Relaxed point defects in MgHgTe2 (R3m)

Each is one defect in a periodic cell, named by the atoms that it adds and removes. Nearby atoms may have rearranged, and its site needn't be the most stable one. Unless it was free, the lattice is the bulk crystal's, which may come from another functional.

One Te vacancy (Hg12Mg12Te23, charge +2), relaxed in r2SCAN+rVV10:
47
Lattice="-9.197 2.6549 -7.4349 -2.2992 -9.2923 -7.4349 -11.4962 1.3275 7.4349" pbc="T T T"
Hg -12.046 -3.662 -11.4
Te -13.798 -5.404 -10.204
Mg -18.358 -5.333 -7.429
Mg -13.78 -5.27 -7.403
Mg -11.551 -1.382 -7.405
Mg -9.244 2.629 -7.415
Mg -9.167 -5.295 -6.703
Te -11.537 1.299 -6.671
Te -6.839 -6.671 -6.574
Te -16.066 -6.649 -6.647
Te -11.509 -6.644 -6.586
Te -18.406 -2.665 -6.65
Te -13.844 -2.65 -6.571
Te -9.194 -2.591 -6.571
Hg -17.823 -2.325 -3.973
Hg -6.897 0.692 -3.964
Hg -16.036 -6.664 -3.864
Hg -11.579 1.285 -3.89
Hg -6.875 -6.666 -3.695
Hg -11.523 -6.647 -3.731
Hg -13.754 -2.65 -3.735
Hg -9.216 -2.615 -3.692
Hg -4.581 -2.641 -3.718
Hg -16.079 1.362 -3.731
Te -9.214 -7.949 -2.789
Te -16.061 -4.048 -2.793
Te -11.494 -4 -2.784
Te -6.896 -3.978 -2.843
Te -2.246 -3.934 -2.763
Te -13.819 -0.01 -2.802
Te -4.534 0.024 -2.765
Te -18.441 0.062 -2.794
Te -9.282 0.05 -2.77
Mg -6.906 -3.985 -0.067
Mg -16.1 -3.935 -0.011
Mg -11.495 -3.941 0.01
Mg -18.356 -0.027 -0.013
Mg -13.803 -0.007 -0.016
Mg -9.154 -0.004 0.031
Mg -4.669 -0.027 0.029
Te -13.794 -5.313 0.786
Te -11.49 -1.298 0.788
Te -18.397 2.659 0.787
Te -6.919 -1.369 0.864
Te -16.078 -1.316 0.871
Hg -11.495 -1.254 3.572
Te -11.509 1.325 4.66

One Te vacancy (Hg12Mg12Te23, charge -2), loosely relaxed in r2SCAN+rVV10:
47
Lattice="-9.197 2.6549 -7.4349 -2.2992 -9.2923 -7.4349 -11.4962 1.3275 7.4349" pbc="T T T"
Hg -8.84 -7.022 -10.625
Hg -10.512 -4.168 -10.519
Te -13.575 -5.183 -10.333
Mg -9.246 -5.309 -7.992
Mg -13.841 -5.328 -7.555
Mg -18.48 -5.398 -7.475
Mg -11.525 -1.283 -7.512
Mg -4.563 -5.379 -7.429
Mg -22.91 -5.254 -7.41
Te -11.457 -6.608 -6.751
Te -7.01 -6.618 -6.737
Te -9.242 -2.734 -6.717
Te -16.109 -6.638 -6.574
Te -13.848 -2.66 -6.632
Te -11.476 1.349 -6.58
Te -18.539 -2.741 -6.526
Hg -6.791 -6.684 -3.837
Hg -11.356 -6.55 -3.846
Hg -13.957 -2.651 -3.768
Hg -9.175 -2.522 -3.823
Hg -16.189 1.176 -3.766
Hg -4.572 -2.64 -3.701
Hg -11.372 1.403 -3.671
Hg -16.11 -6.666 -3.624
Hg -19.075 -3.096 -3.639
Te -9.164 -8.064 -2.875
Te -2.352 -4.059 -2.855
Te -11.555 -3.895 -2.864
Te -4.692 -0.004 -2.857
Te -8.964 0.161 -2.897
Te -6.982 -4.031 -2.823
Te -16.313 -3.936 -2.82
Te -18.475 -0.255 -2.835
Te -13.764 0.022 -2.81
Mg -9.233 -0.02 -0.119
Mg -4.583 -0.034 -0.076
Mg -7.022 -4.052 0.003
Mg -11.623 -4.013 -0.027
Mg -13.826 -0.018 0.019
Mg -18.434 0.059 -0.013
Te -16.144 -1.355 0.824
Te -6.931 -1.368 0.803
Te -11.5 -1.334 0.859
Te -18.403 2.654 1.021
Te -13.797 -5.32 1.058
Hg -11.526 -1.332 3.813
Te -11.399 1.381 4.607

One Te vacancy (Hg12Mg12Te23, charge -1, atomic moments summing to 0.6 μB), relaxed in r2SCAN+rVV10:
47
Lattice="-9.197 2.6549 -7.4349 -2.2992 -9.2923 -7.4349 -11.4962 1.3275 7.4349" pbc="T T T"
Hg -9.02 -7.074 -11.106
Hg -10.601 -4.313 -11.047
Te -13.479 -5.273 -10.32
Mg -18.421 -5.348 -7.527
Mg -13.817 -5.317 -7.535
Mg -11.541 -1.321 -7.536
Mg -9.181 -5.278 -6.955
Te -6.861 -6.665 -6.602
Te -16.096 -6.619 -6.59
Te -11.513 -6.633 -6.595
Te -18.494 -2.716 -6.583
Te -13.84 -2.665 -6.631
Te -9.209 -2.581 -6.584
Te -11.522 1.327 -6.646
Hg -13.989 -2.683 -3.773
Hg -16.238 1.157 -3.775
Hg -11.508 1.345 -3.762
Hg -6.685 -6.693 -3.685
Hg -16.134 -6.618 -3.655
Hg -11.403 -6.576 -3.667
Hg -19.176 -3.155 -3.724
Hg -9.129 -2.417 -3.662
Hg -4.512 -2.616 -3.616
Te -9.12 -8.069 -2.897
Te -2.288 -4.184 -2.872
Te -11.535 -3.857 -2.883
Te -4.758 0.099 -2.877
Te -9.022 0.288 -2.881
Te -6.935 -4.001 -2.808
Te -16.389 -3.905 -2.834
Te -18.48 -0.326 -2.84
Te -13.813 -0.002 -2.811
Mg -13.785 -7.946 -0.058
Mg -11.55 -3.991 -0.074
Mg -9.221 0.003 -0.095
Mg -4.631 -0.026 -0.101
Mg -16.052 -3.962 -0.029
Mg -6.992 -4.033 0.002
Mg -18.351 0.016 -0.039
Mg -13.789 0.003 0.018
Te -6.938 -1.355 0.8
Te -11.481 -1.335 0.848
Te -18.407 2.675 0.844
Te -13.785 -5.329 0.878
Te -16.083 -1.324 0.887
Hg -11.498 -1.387 3.787
Te -11.476 1.332 4.576

One Te vacancy (Hg12Mg12Te23, charge -3, atomic moments summing to 0.6 μB), relaxed in r2SCAN+rVV10:
47
Lattice="-9.197 2.6549 -7.4349 -2.2992 -9.2923 -7.4349 -11.4962 1.3275 7.4349" pbc="T T T"
Te -13.588 -5.221 -10.348
Hg -8.879 -6.835 -10.117
Hg -10.356 -4.268 -10.118
Mg -9.291 -5.362 -7.612
Mg -13.879 -5.339 -7.585
Mg -11.508 -1.318 -7.567
Mg -18.519 -5.406 -7.51
Te -18.477 -2.702 -6.762
Te -6.945 -6.632 -6.671
Te -13.83 -2.671 -6.663
Te -9.215 -2.698 -6.669
Te -11.57 -6.677 -6.646
Te -16.147 -6.645 -6.602
Te -11.513 1.318 -6.631
Hg -19.05 -3.025 -3.864
Hg -11.54 -6.661 -3.757
Hg -6.766 -6.638 -3.76
Hg -13.894 -2.693 -3.78
Hg -9.135 -2.545 -3.755
Hg -16.178 1.27 -3.778
Hg -4.279 -2.471 -3.696
Hg -11.415 1.375 -3.685
Hg -16.208 -6.598 -3.641
Te -9.184 -7.994 -2.892
Te -2.314 -4.249 -2.914
Te -11.523 -3.953 -2.892
Te -16.282 -3.885 -2.856
Te -6.836 -3.949 -2.902
Te -18.403 -0.202 -2.85
Te -13.786 0.007 -2.854
Te -9.019 0.133 -2.912
Te -4.839 0.121 -2.918
Mg -11.644 -4.042 -0.076
Mg -6.96 -4.019 -0.113
Mg -9.261 -0.055 -0.148
Mg -4.595 -0.016 -0.135
Mg -13.746 -7.934 -0.003
Mg -16.024 -4.033 -0.048
Mg -13.83 -0.022 -0.034
Mg -18.401 0.091 -0.041
Te -11.526 -1.368 0.833
Te -6.926 -1.351 0.774
Te -16.126 -1.346 0.792
Te -13.813 -5.346 0.987
Te -18.436 2.664 0.991
Hg -11.52 -1.443 3.795
Te -11.569 1.287 4.6

One Mg vacancy (Hg12Mg11Te24, charge -2), relaxed in r2SCAN+rVV10:
47
Lattice="-9.197 2.6549 -7.4349 -2.2992 -9.2923 -7.4349 -11.4962 1.3275 7.4349" pbc="T T T"
Hg -11.457 -3.93 -11.419
Te -13.732 -5.334 -10.255
Te -9.241 -5.338 -10.231
Mg -13.792 -5.318 -7.467
Mg -18.469 -5.374 -7.391
Mg -9.18 -5.303 -7.433
Mg -16.107 -1.34 -7.428
Mg -11.521 -1.258 -7.398
Te -11.366 1.4 -6.737
Te -16.092 -6.636 -6.573
Te -11.494 -6.641 -6.567
Te -6.879 -6.647 -6.596
Te -18.407 -2.671 -6.583
Te -13.8 -2.669 -6.567
Te -9.193 -2.638 -6.595
Hg -11.491 1.328 -3.985
Hg -6.831 1.333 -3.987
Hg -15.936 -6.746 -3.712
Hg -11.648 -6.729 -3.704
Hg -6.845 -6.664 -3.734
Hg -18.416 -2.677 -3.717
Hg -13.799 -2.678 -3.68
Hg -9.194 -2.597 -3.734
Hg -4.528 -2.619 -3.701
Hg -16.112 1.331 -3.682
Te -9.205 -7.936 -2.781
Te -16.112 -4.024 -2.777
Te -11.471 -4.011 -2.781
Te -6.886 -3.978 -2.797
Te -2.261 -4.016 -2.784
Te -18.431 -0.007 -2.777
Te -13.765 0.014 -2.799
Te -4.608 0.044 -2.79
Te -9.183 0.063 -2.819
Mg -15.995 -4.022 0.045
Mg -11.582 -4.025 0.045
Mg -4.549 -0.062 0.032
Mg -13.793 -0.004 0.005
Mg -9.201 0 -0.031
Mg -18.373 0.098 0.045
Te -13.787 -5.518 0.711
Te -18.567 2.759 0.709
Te -16.098 -1.335 0.856
Te -11.492 -1.334 0.863
Te -6.91 -1.331 0.865
Hg -11.503 -1.148 3.728
Te -11.494 1.325 4.958

One interstitial Te atom (Hg12Mg12Te25, charge -2), relaxed in r2SCAN+rVV10:
49
Lattice="-9.197 2.6549 -7.4349 -2.2992 -9.2923 -7.4349 -11.4962 1.3275 7.4349" pbc="T T T"
Hg -11.383 -3.962 -11.307
Te -13.651 -5.371 -10.194
Te -9.208 -5.29 -10.219
Mg -12.185 -1.313 -7.826
Mg -4.975 -5.537 -7.426
Mg -18.531 -5.421 -7.442
Mg -13.826 -5.396 -7.381
Mg -7.325 -1.487 -7.447
Mg -9.288 -5.31 -7.349
Te -7.138 -7.142 -7.129
Te -9.786 -2.552 -7.026
Mg -16.257 -1.432 -6.993
Te -11.649 1.237 -6.726
Te -16.177 -6.697 -6.627
Te -11.567 -6.693 -6.469
Te -18.62 -2.778 -6.52
Te -13.963 -2.858 -6.294
Te -7.748 -4.562 -5.032
Hg -4.235 -2.44 -4.329
Hg -11.56 1.26 -3.92
Hg -15.976 -6.506 -3.783
Hg -6.817 1.436 -3.839
Hg -18.372 -2.642 -3.685
Hg -11.304 -6.541 -3.594
Hg -13.563 -2.788 -3.502
Hg -8.409 -2.442 -3.494
Hg -16.06 1.574 -3.494
Hg -6.266 -6.036 -3.318
Te -2.2 -3.908 -3.097
Te -4.5 0.029 -3.064
Te -16.052 -3.934 -2.756
Te -18.334 0.025 -2.77
Te -13.792 -0.017 -2.837
Te -9.153 0.118 -2.776
Te -8.942 -7.763 -2.709
Te -11.186 -3.883 -2.715
Te -5.783 -3.392 -1.877
Mg -4.908 -0.562 -0.337
Mg -0.145 -0.074 -0.077
Mg -13.872 -0.035 -0.076
Mg -11.668 -4.042 -0.013
Mg -9.262 0.002 0.034
Te -16.274 -1.396 0.436
Te -14.005 -5.367 0.748
Te -11.582 -1.359 0.775
Te -18.553 2.54 0.772
Te -7.137 -1.387 1.135
Hg -11.31 -1.28 3.608
Te -11.415 1.371 4.583

One interstitial Hg atom (Hg13Mg12Te24, charge +2), relaxed in r2SCAN+rVV10:
49
Lattice="-9.197 2.6549 -7.4349 -2.2992 -9.2923 -7.4349 -11.4962 1.3275 7.4349" pbc="T T T"
Mg -11.501 -6.607 -14.817
Hg -11.38 -4.014 -11.265
Te -13.799 -5.373 -10.267
Te -9.169 -5.289 -10.183
Hg -13.785 -2.595 -9.364
Mg -18.407 -5.294 -7.394
Mg -13.8 -5.305 -7.415
Mg -9.22 -5.315 -7.39
Mg -4.619 -5.279 -7.426
Mg -11.472 -1.277 -7.429
Mg -6.907 -1.294 -7.383
Te -16.101 -6.588 -6.586
Te -11.518 -6.627 -6.591
Te -6.901 -6.599 -6.592
Te -18.387 -2.644 -6.599
Te -9.203 -2.647 -6.611
Te -11.512 1.367 -6.598
Te -13.791 -2.617 -6.446
Hg -11.503 -6.68 -3.784
Hg -16.079 -6.625 -3.782
Hg -7.011 -6.625 -3.798
Hg -18.416 -2.613 -3.796
Hg -4.555 -2.487 -3.832
Hg -9.451 -2.434 -3.843
Hg -11.434 1.087 -3.821
Hg -16.137 1.381 -3.777
Hg -6.788 1.407 -3.804
Hg -13.809 -2.624 -3.263
Te -9.225 -7.953 -2.751
Te -16.164 -3.987 -2.787
Te -11.471 -4.028 -2.775
Te -6.986 -3.864 -2.835
Te -2.196 -3.905 -2.843
Te -13.824 0.098 -2.764
Te -18.369 -0.013 -2.746
Te -9.095 0.079 -2.738
Te -4.58 0.061 -2.737
Mg -11.481 -3.99 0.029
Mg -6.929 -3.937 0.024
Mg -13.805 0.066 0.04
Mg -9.226 0.01 0.054
Mg -4.631 0.036 0.058
Te -13.812 -5.271 0.814
Te -16.095 -1.3 0.813
Te -11.53 -1.326 0.815
Te -18.407 2.682 0.839
Te -6.918 -1.299 0.852
Hg -11.17 -1.124 3.57
Te -11.518 1.38 4.69

One interstitial Hg atom (Hg13Mg12Te24, charge +1, atomic moments summing to 0.6 μB), relaxed in r2SCAN+rVV10:
49
Lattice="-9.197 2.6549 -7.4349 -2.2992 -9.2923 -7.4349 -11.4962 1.3275 7.4349" pbc="T T T"
Mg -11.502 -6.612 -14.841
Hg -11.447 -3.99 -11.23
Te -13.814 -5.436 -10.286
Te -9.186 -5.272 -10.2
Hg -13.766 -2.593 -9.298
Mg -11.535 -1.318 -7.471
Mg -18.401 -5.288 -7.412
Mg -13.803 -5.253 -7.425
Mg -9.213 -5.295 -7.406
Mg -4.626 -5.288 -7.39
Mg -6.912 -1.294 -7.404
Te -16.092 -6.58 -6.579
Te -11.517 -6.604 -6.601
Te -6.917 -6.611 -6.576
Te -18.372 -2.638 -6.592
Te -9.23 -2.624 -6.639
Te -11.508 1.331 -6.637
Te -13.802 -2.625 -6.3
Hg -16.07 -6.619 -3.762
Hg -11.488 -6.623 -3.785
Hg -6.967 -6.619 -3.759
Hg -18.408 -2.602 -3.776
Hg -4.583 -2.551 -3.796
Hg -9.406 -2.482 -3.837
Hg -11.458 1.128 -3.832
Hg -16.087 1.371 -3.779
Hg -6.798 1.407 -3.786
Hg -13.85 -2.646 -3.36
Te -7.046 -3.862 -2.855
Te -2.142 -3.867 -2.891
Te -9.224 -7.949 -2.77
Te -18.343 0.013 -2.765
Te -4.578 0.041 -2.757
Te -9.1 0.081 -2.764
Te -16.193 -4.001 -2.735
Te -11.489 -4.001 -2.746
Te -13.815 0.07 -2.738
Mg -11.474 -3.975 0.043
Mg -6.883 -3.966 0.008
Mg -9.191 0.031 0.021
Mg -4.616 0.03 0.039
Mg -13.797 0.063 0.052
Te -13.806 -5.277 0.826
Te -16.1 -1.297 0.827
Te -11.491 -1.299 0.795
Te -6.901 -1.314 0.839
Te -18.4 2.686 0.838
Hg -11.249 -1.168 3.589
Te -11.487 1.392 4.668

Te in place of one Mg atom (Hg12Mg11Te25, charge +2), loosely relaxed in r2SCAN+rVV10:
48
Lattice="-9.197 2.6549 -7.4349 -2.2992 -9.2923 -7.4349 -11.4962 1.3275 7.4349" pbc="T T T"
Hg -11.498 -4.011 -10.926
Te -13.855 -5.29 -10.218
Te -9.135 -5.268 -10.21
Mg -18.331 -5.255 -7.466
Mg -4.658 -5.307 -7.46
Mg -11.509 -1.403 -7.485
Mg -6.931 -1.377 -7.462
Mg -13.822 -5.318 -7.42
Mg -9.208 -5.315 -7.416
Mg -16.092 -1.326 -7.432
Te -16.11 -6.664 -6.59
Te -11.518 -6.65 -6.622
Te -6.909 -6.648 -6.605
Te -13.808 -2.667 -6.625
Te -9.215 -2.659 -6.605
Te -18.378 -2.646 -6.583
Te -11.675 1.226 -6.485
Hg -6.932 -6.601 -3.785
Hg -16.205 -6.53 -3.774
Hg -11.318 -6.533 -3.819
Hg -9.187 -2.707 -3.785
Hg -4.664 -2.686 -3.818
Hg -18.326 -2.617 -3.761
Hg -13.766 -2.615 -3.821
Hg -16.049 1.342 -3.818
Hg -11.473 1.338 -3.559
Hg -6.93 1.35 -3.488
Te -9.183 -7.991 -2.801
Te -11.52 -3.955 -2.804
Te -6.911 -3.989 -2.789
Te -16.049 -3.947 -2.796
Te -2.34 -3.946 -2.831
Te -9.208 -0.067 -2.78
Te -18.339 0.021 -2.798
Te -13.811 -0.005 -2.802
Te -4.591 -0.044 -2.833
Mg -4.671 0.031 -0.051
Mg -11.411 -3.951 -0.034
Mg -13.823 -0.016 -0.008
Mg -9.212 -0.018 0.018
Te -16.119 -1.337 0.807
Te -11.525 -1.325 0.843
Te -6.911 -1.334 0.813
Te -13.764 -5.171 0.968
Te -18.274 2.619 0.967
Hg -11.462 -1.481 3.658
Te -11.48 1.336 4.449
Te -11.505 1.331 7.352

Te in place of one Mg atom (Hg12Mg11Te25, charge +1, atomic moments summing to 0.6 μB), loosely relaxed in r2SCAN+rVV10:
48
Lattice="-9.197 2.6549 -7.4349 -2.2992 -9.2923 -7.4349 -11.4962 1.3275 7.4349" pbc="T T T"
Hg -11.419 -3.995 -10.942
Te -13.794 -5.299 -10.222
Te -9.121 -5.346 -10.192
Te -2.875 -8.987 -7.699
Mg -11.488 -1.447 -7.456
Mg -18.423 -5.286 -7.43
Mg -13.813 -5.329 -7.431
Mg -9.153 -5.338 -7.401
Mg -4.616 -5.286 -7.424
Mg -16.08 -1.342 -7.425
Mg -6.943 -1.29 -7.411
Te -16.13 -6.661 -6.67
Te -6.862 -6.679 -6.578
Te -11.492 -6.634 -6.626
Te -13.805 -2.694 -6.597
Te -9.186 -2.687 -6.58
Te -18.347 -2.666 -6.541
Te -11.757 1.125 -6.401
Hg -16.128 -6.604 -3.862
Hg -11.3 -6.559 -3.816
Hg -13.788 -2.653 -3.777
Hg -4.634 -2.634 -3.781
Hg -16.069 1.336 -3.78
Hg -6.843 1.334 -3.811
Hg -6.882 -6.61 -3.748
Hg -9.18 -2.657 -3.744
Hg -18.333 -2.648 -3.695
Hg -11.451 1.295 -3.503
Te -9.153 -7.988 -2.784
Te -16.048 -4.017 -2.78
Te -11.493 -3.969 -2.802
Te -6.893 -3.983 -2.782
Te -2.325 -3.94 -2.799
Te -18.347 0 -2.769
Te -13.816 -0.027 -2.785
Te -9.119 -0.019 -2.782
Te -4.569 -0.001 -2.802
Mg -11.359 -3.96 -0.031
Mg -13.84 -0.036 0.003
Mg -9.207 0.003 0.006
Mg -4.675 -0.021 -0.006
Te -16.149 -1.31 0.833
Te -11.511 -1.317 0.814
Te -6.946 -1.349 0.842
Te -18.446 2.707 0.817
Te -13.719 -5.038 1.019
Hg -11.449 -1.496 3.628
Te -11.438 1.309 4.342

Mg in place of one Te atom (Hg12Mg13Te23, charge +2), loosely relaxed in r2SCAN+rVV10:
48
Lattice="-9.197 2.6549 -7.4349 -2.2992 -9.2923 -7.4349 -11.4962 1.3275 7.4349" pbc="T T T"
Hg -12.036 -3.58 -11.021
Te -13.82 -5.436 -10.189
Mg -18.257 -5.264 -7.549
Mg -13.764 -5.301 -7.367
Mg -11.53 -1.379 -7.418
Mg -16.138 -1.35 -7.386
Mg -9.103 -5.247 -7.034
Te -11.519 1.31 -6.688
Te -11.425 -6.594 -6.606
Te -6.79 -6.628 -6.586
Te -13.831 -2.652 -6.578
Te -9.139 -2.556 -6.577
Te -16.06 -6.604 -6.54
Te -18.44 -2.687 -6.484
Mg -20.613 -3.936 -5.279
Hg -11.616 1.258 -3.933
Hg -6.892 -6.656 -3.706
Hg -11.405 -6.578 -3.7
Hg -15.864 -6.294 -3.709
Hg -13.924 -2.594 -3.739
Hg -9.202 -2.607 -3.695
Hg -16.131 1.162 -3.732
Hg -4.619 -2.663 -3.625
Hg -6.819 0.683 -3.623
Te -9.188 -8.069 -2.872
Te -11.564 -3.917 -2.856
Hg -19.452 -3.351 -2.938
Te -6.94 -4.003 -2.754
Te -2.138 -3.777 -2.764
Te -16.319 -3.747 -2.762
Te -18.309 -0.357 -2.769
Te -4.355 0.037 -2.759
Te -13.778 0.014 -2.704
Te -9.31 0.071 -2.749
Mg -11.385 -3.881 -0.097
Mg -16.013 -3.913 -0.01
Mg -18.295 0.025 -0.021
Mg -4.658 -0.001 0.024
Mg -13.749 0.031 0.121
Mg -9.166 0.027 0.07
Te -6.911 -1.36 0.86
Te -11.449 -1.297 0.896
Te -13.657 -5.339 0.979
Te -16.05 -1.303 0.96
Te -18.35 2.785 0.954
Hg -11.055 -1.302 3.727
Te -11.448 1.352 4.599
Mg -11.539 1.306 7.362

Mg in place of one Te atom (Hg12Mg13Te23, charge +4), relaxed in r2SCAN+rVV10:
48
Lattice="-9.197 2.6549 -7.4349 -2.2992 -9.2923 -7.4349 -11.4962 1.3275 7.4349" pbc="T T T"
Hg -11.443 -3.645 -11.261
Mg -11.473 -6.616 -10.327
Te -13.843 -5.267 -10.319
Te -9.122 -5.265 -10.345
Mg -8.617 -4.975 -7.675
Mg -14.361 -5.036 -7.64
Mg -11.55 -1.339 -7.358
Mg -9.269 2.613 -7.407
Mg -18.377 -5.368 -7.322
Mg -4.587 -5.344 -7.293
Mg -16.048 -1.304 -7.302
Mg -6.92 -1.297 -7.291
Te -18.391 -2.655 -6.686
Te -11.534 1.305 -6.555
Te -16.117 -6.71 -6.471
Te -6.889 -6.696 -6.512
Te -13.79 -2.671 -6.473
Te -9.24 -2.618 -6.509
Hg -18.067 -2.467 -3.974
Hg -4.516 -2.601 -3.858
Hg -7.185 -6.385 -3.758
Hg -9.121 -3.017 -3.753
Hg -11.732 1.192 -3.784
Hg -6.577 1.213 -3.826
Hg -16.051 -6.553 -3.666
Hg -13.914 -2.699 -3.661
Hg -16.194 1.248 -3.658
Hg -11.453 -6.609 -2.919
Te -9.181 -0.049 -2.885
Te -9.13 -8.052 -2.698
Te -16.161 -3.99 -2.661
Te -11.537 -3.877 -2.697
Te -6.755 -3.902 -2.669
Te -2.291 -3.844 -2.694
Te -18.434 -0.055 -2.658
Te -13.899 -0.058 -2.707
Te -4.474 -0.056 -2.692
Mg -9.237 -0.627 -0.209
Mg -11.538 -3.939 0.115
Mg -13.836 -0.026 0.062
Mg -4.636 -0.046 0.078
Te -16.133 -1.35 0.832
Te -13.79 -5.363 0.858
Te -18.436 2.689 0.859
Te -11.566 -1.309 0.964
Te -6.907 -1.322 0.964
Hg -11.401 -1.332 3.769
Te -11.522 1.312 4.685

Mg in place of one Te atom (Hg12Mg13Te23, charge -2), relaxed in r2SCAN+rVV10:
48
Lattice="-9.197 2.6549 -7.4349 -2.2992 -9.2923 -7.4349 -11.4962 1.3275 7.4349" pbc="T T T"
Te -13.9 -5.26 -10.378
Hg -9.39 -7.251 -10.097
Hg -10.975 -4.503 -10.085
Mg -9.101 -5.253 -8.121
Mg -18.396 -5.292 -7.561
Mg -13.872 -5.349 -7.588
Mg -11.485 -1.306 -7.547
Te -11.446 -6.608 -6.846
Te -6.922 -6.577 -6.775
Te -9.156 -2.706 -6.773
Te -13.797 -2.677 -6.656
Te -16.136 -6.628 -6.564
Te -11.479 1.337 -6.635
Te -18.434 -2.683 -6.542
Mg -20.614 -3.942 -4.805
Hg -11.622 -6.711 -4.023
Hg -6.978 -6.549 -3.907
Hg -9.163 -2.771 -3.904
Hg -13.758 -2.674 -3.791
Hg -16.09 1.375 -3.799
Hg -11.478 1.338 -3.686
Hg -16.245 -6.578 -3.611
Hg -4.333 -2.502 -3.611
Hg -18.834 -2.896 -3.104
Te -9.273 -7.895 -2.922
Te -2.326 -4.232 -2.88
Te -11.475 -4.087 -2.919
Te -6.835 -3.947 -2.853
Te -9.206 -0.117 -2.943
Te -4.831 0.103 -2.882
Te -13.823 -0.014 -2.823
Te -16.011 -3.933 -2.683
Te -18.304 0.056 -2.679
Mg -9.268 -0.047 -0.153
Mg -13.762 -7.945 -0.102
Mg -11.478 -3.999 -0.123
Mg -4.572 -0.003 -0.116
Mg -6.934 -4.007 -0.043
Mg -13.792 -0.002 -0.004
Mg -15.951 -4.007 0.109
Mg -18.338 0.133 0.112
Te -6.914 -1.321 0.775
Te -11.506 -1.373 0.872
Te -16.072 -1.32 0.898
Te -13.613 -5.393 1.066
Te -18.375 2.851 1.062
Hg -11.518 -1.488 3.827
Te -11.574 1.282 4.534

Mg in place of one Te atom (Hg12Mg13Te23, charge -4), loosely relaxed in r2SCAN+rVV10:
48
Lattice="-9.197 2.6549 -7.4349 -2.2992 -9.2923 -7.4349 -11.4962 1.3275 7.4349" pbc="T T T"
Te -11.493 -1.805 -10.352
Te -13.738 -5.284 -10.313
Hg -9.308 -6.966 -10.063
Hg -10.677 -4.557 -10.139
Mg -9.125 -5.256 -7.712
Mg -18.402 -5.306 -7.646
Mg -11.463 -1.364 -7.58
Mg -13.822 -5.35 -7.549
Te -11.465 -6.617 -6.65
Te -13.797 -2.671 -6.651
Te -11.559 1.298 -6.654
Te -16.14 -6.633 -6.618
Te -6.848 -6.592 -6.609
Te -18.469 -2.706 -6.596
Te -9.141 -2.625 -6.605
Mg -20.667 -4.006 -5.032
Hg -11.839 -6.84 -3.866
Hg -6.779 -6.523 -3.751
Hg -16.133 1.488 -3.757
Hg -13.674 -2.753 -3.745
Hg -9.051 -2.631 -3.743
Hg -11.505 1.324 -3.663
Hg -16.366 -6.487 -3.648
Hg -3.993 -2.295 -3.359
Te -9.238 -7.786 -2.966
Te -11.373 -4.116 -2.955
Te -16.111 -3.816 -2.887
Te -18.258 -0.101 -2.882
Te -13.854 -0.027 -2.857
Te -9.15 0.026 -2.892
Te -5.02 0.259 -2.93
Te -6.714 -3.877 -2.811
Hg -19.119 -3.081 -2.645
Mg -11.496 -4.002 -0.198
Mg -4.616 0.061 -0.157
Mg -16.011 -3.937 -0.089
Mg -18.308 0.039 -0.082
Mg -13.828 -0.025 -0.053
Mg -9.24 0 -0.126
Mg -6.954 -4.016 -0.047
Te -13.722 -5.377 0.766
Te -11.508 -1.373 0.815
Te -6.909 -1.319 0.775
Te -18.409 2.749 0.758
Te -16.069 -1.32 0.928
Hg -11.501 -1.646 3.786
Te -11.838 1.125 4.512
Mg -11.556 1.294 7.26

Mg in place of one Te atom (Hg12Mg13Te23, charge -1, atomic moments summing to 0.6 μB), relaxed in r2SCAN+rVV10:
48
Lattice="-9.197 2.6549 -7.4349 -2.2992 -9.2923 -7.4349 -11.4962 1.3275 7.4349" pbc="T T T"
Te -13.553 -5.202 -10.328
Hg -8.809 -6.914 -10.003
Hg -10.396 -4.177 -9.98
Mg -18.423 -5.406 -7.601
Mg -13.867 -5.339 -7.565
Mg -9.259 -5.342 -7.552
Mg -11.55 -1.282 -7.536
Mg -4.594 -5.344 -7.392
Mg -6.928 -1.307 -7.395
Te -11.547 -6.665 -6.667
Te -6.942 -6.675 -6.651
Te -18.522 -2.728 -6.718
Te -13.859 -2.67 -6.663
Te -16.138 -6.65 -6.597
Te -9.254 -2.672 -6.643
Te -11.504 1.327 -6.566
Mg -20.759 -4.02 -5.107
Hg -11.43 -6.596 -3.81
Hg -13.92 -2.622 -3.816
Hg -16.135 1.201 -3.815
Hg -16.197 -6.713 -3.67
Hg -6.754 -6.722 -3.744
Hg -9.194 -2.483 -3.74
Hg -18.757 -2.886 -3.551
Hg -4.554 -2.632 -3.649
Hg -11.382 1.395 -3.624
Te -9.177 -8.049 -2.941
Te -2.372 -4.152 -2.882
Te -6.975 -4.028 -2.882
Te -11.555 -3.92 -2.941
Te -4.781 0.019 -2.887
Te -8.983 0.161 -2.891
Te -16.181 -3.996 -2.775
Te -18.444 -0.091 -2.778
Te -13.77 0.016 -2.829
Mg -11.597 -3.961 -0.166
Mg -6.958 -4.014 -0.097
Mg -4.587 -0.067 -0.106
Mg -9.256 -0.044 -0.127
Mg -13.83 -0.021 -0.015
Te -11.527 -1.359 0.836
Te -6.941 -1.37 0.774
Te -16.129 -1.346 0.843
Te -13.719 -5.392 0.974
Te -18.424 2.763 0.97
Hg -11.604 -1.393 3.763
Te -11.486 1.327 4.525
Mg -11.537 1.304 7.304
